Relaxed structures from a DFT study of CH3CCHCCH3 adsorbed on Al-terminated RuAl(100)

They can include metastable forms and reference structures, such as a clean host or a free molecule. Learned potentials proposed many of the starting structures, and made any amorphous part.

A slab (Al48C5H7Ru36), relaxed in rev-vdW-DF2 with the first 48 atoms held:
96
Lattice="10.7907 0 0 -4.1503 9.9606 0 0 0 25" pbc="T T F"
Al 0 0 6
Al 4.15 0.83 6
Al 8.3 1.66 6
Al 1.66 2.49 6
Al 5.81 3.32 6
Al -0.83 4.15 6
Al 3.32 4.98 6
Al 7.471 5.81 6
Al 0.83 6.64 6
Al 4.98 7.471 6
Al -1.66 8.3 6
Al 2.49 9.131 6
Ru 2.075 0.415 7.496
Ru 6.225 1.245 7.496
Ru -0.415 2.075 7.496
Ru 3.735 2.905 7.496
Ru 7.886 3.735 7.496
Ru 1.245 4.565 7.496
Ru 5.395 5.395 7.496
Ru -1.245 6.225 7.496
Ru 2.905 7.056 7.496
Ru 7.055 7.886 7.496
Ru 0.415 8.716 7.496
Ru 4.565 9.546 7.496
Al 0 0 8.993
Al 4.15 0.83 8.993
Al 8.3 1.66 8.993
Al 1.66 2.49 8.993
Al 5.81 3.32 8.993
Al -0.83 4.15 8.993
Al 3.32 4.98 8.993
Al 7.471 5.81 8.993
Al 0.83 6.64 8.993
Al 4.98 7.471 8.993
Al -1.66 8.3 8.993
Al 2.49 9.131 8.993
Ru 2.075 0.415 10.489
Ru 6.225 1.245 10.489
Ru -0.415 2.075 10.489
Ru 3.735 2.905 10.489
Ru 7.886 3.735 10.489
Ru 1.245 4.565 10.489
Ru 5.395 5.395 10.489
Ru -1.245 6.225 10.489
Ru 2.905 7.056 10.489
Ru 7.055 7.886 10.489
Ru 0.415 8.716 10.489
Ru 4.565 9.546 10.489
Al 4.151 0.85 11.988
Al 8.308 1.616 11.971
Al 1.678 2.499 11.988
Al 5.806 3.27 11.968
Al -0.787 4.16 11.971
Al 3.275 4.957 11.968
Al 7.515 5.834 11.969
Al 0.787 6.631 11.971
Al 4.985 7.521 11.969
Al -1.678 8.292 11.988
Al 2.482 9.174 11.971
Al 6.64 9.941 11.988
Ru 5.395 5.395 13.331
Ru 7.909 3.72 13.415
Ru 2.882 7.071 13.415
Ru 2.075 0.415 13.535
Ru -0.403 2.067 13.538
Ru 0.403 8.724 13.538
Ru 6.227 1.283 13.575
Ru 3.784 2.979 13.626
Ru 1.28 4.582 13.575
Ru -1.28 6.209 13.575
Ru 7.006 7.812 13.626
Ru 4.563 9.507 13.575
Al 4.151 0.858 14.805
Al 8.309 1.663 14.78
Al 1.686 2.502 14.805
Al -0.83 4.142 14.78
Al 0.829 6.649 14.779
Al -1.686 8.289 14.805
Al 2.482 9.128 14.78
Al 6.639 9.933 14.805
Al 5.896 3.433 14.937
Al 3.392 5.103 14.937
Al 7.398 5.688 14.938
Al 4.895 7.356 14.938
C 6.472 4.677 16.556
C 4.317 6.113 16.556
H 8.251 3.5 17.093
C 5.395 5.395 17.132
H 2.548 7.302 17.093
C 7.421 4.045 17.581
C 3.369 6.746 17.581
H 6.906 3.316 18.23
H 7.886 4.801 18.238
H 5.396 5.396 18.243
H 2.894 5.989 18.23
H 3.888 7.465 18.238

A slab (Al48C5H7Ru36), relaxed in rev-vdW-DF2 with the first 48 atoms held:
96
Lattice="10.7907 0 0 -4.1503 9.9606 0 0 0 25" pbc="T T F"
Al 0 0 6
Al 4.15 0.83 6
Al 8.3 1.66 6
Al 1.66 2.49 6
Al 5.81 3.32 6
Al -0.83 4.15 6
Al 3.32 4.98 6
Al 7.471 5.81 6
Al 0.83 6.64 6
Al 4.98 7.471 6
Al -1.66 8.3 6
Al 2.49 9.131 6
Ru 2.075 0.415 7.496
Ru 6.225 1.245 7.496
Ru -0.415 2.075 7.496
Ru 3.735 2.905 7.496
Ru 7.886 3.735 7.496
Ru 1.245 4.565 7.496
Ru 5.395 5.395 7.496
Ru -1.245 6.225 7.496
Ru 2.905 7.056 7.496
Ru 7.055 7.886 7.496
Ru 0.415 8.716 7.496
Ru 4.565 9.546 7.496
Al 0 0 8.993
Al 4.15 0.83 8.993
Al 8.3 1.66 8.993
Al 1.66 2.49 8.993
Al 5.81 3.32 8.993
Al -0.83 4.15 8.993
Al 3.32 4.98 8.993
Al 7.471 5.81 8.993
Al 0.83 6.64 8.993
Al 4.98 7.471 8.993
Al -1.66 8.3 8.993
Al 2.49 9.131 8.993
Ru 2.075 0.415 10.489
Ru 6.225 1.245 10.489
Ru -0.415 2.075 10.489
Ru 3.735 2.905 10.489
Ru 7.886 3.735 10.489
Ru 1.245 4.565 10.489
Ru 5.395 5.395 10.489
Ru -1.245 6.225 10.489
Ru 2.905 7.056 10.489
Ru 7.055 7.886 10.489
Ru 0.415 8.716 10.489
Ru 4.565 9.546 10.489
Al 4.153 0.832 11.969
Al 8.299 1.662 11.976
Al 1.668 2.495 11.973
Al 5.809 3.311 11.979
Al -0.832 4.151 11.976
Al 3.319 4.982 11.974
Al 7.478 5.815 11.979
Al 0.822 6.636 11.976
Al 4.978 7.471 11.974
Al -1.661 8.297 11.969
Al 2.491 9.14 11.976
Al 6.639 9.952 11.973
Ru 2.075 0.415 13.52
Ru 6.218 1.273 13.546
Ru -0.407 2.07 13.53
Ru 3.761 2.91 13.533
Ru 7.859 3.753 13.506
Ru 1.245 4.566 13.536
Ru 5.421 5.378 13.486
Ru -1.274 6.222 13.546
Ru 2.901 7.059 13.538
Ru 7.061 7.86 13.532
Ru 0.414 8.716 13.52
Ru 4.565 9.545 13.536
Al 4.15 0.833 14.794
Al 8.29 1.697 14.788
Al 1.683 2.496 14.79
Al -0.868 4.146 14.788
Al 3.366 4.977 14.791
Al 0.809 6.636 14.794
Al 5.001 7.429 14.791
Al -1.663 8.3 14.794
Al 2.486 9.151 14.793
Al 6.644 9.938 14.79
Al 5.825 3.354 15.038
Al 7.444 5.784 15.038
C 5.86 3.575 17.024
C 7.251 5.668 17.024
H 4.255 2.187 17.509
H -2.885 7.687 17.509
C 6.508 4.653 17.647
C 5.203 2.572 17.929
C 7.92 6.664 17.928
H 5.852 1.685 18.056
H -1.801 6.41 18.057
H 6.431 4.705 18.753
H 5 2.97 18.939
H 7.473 6.697 18.938
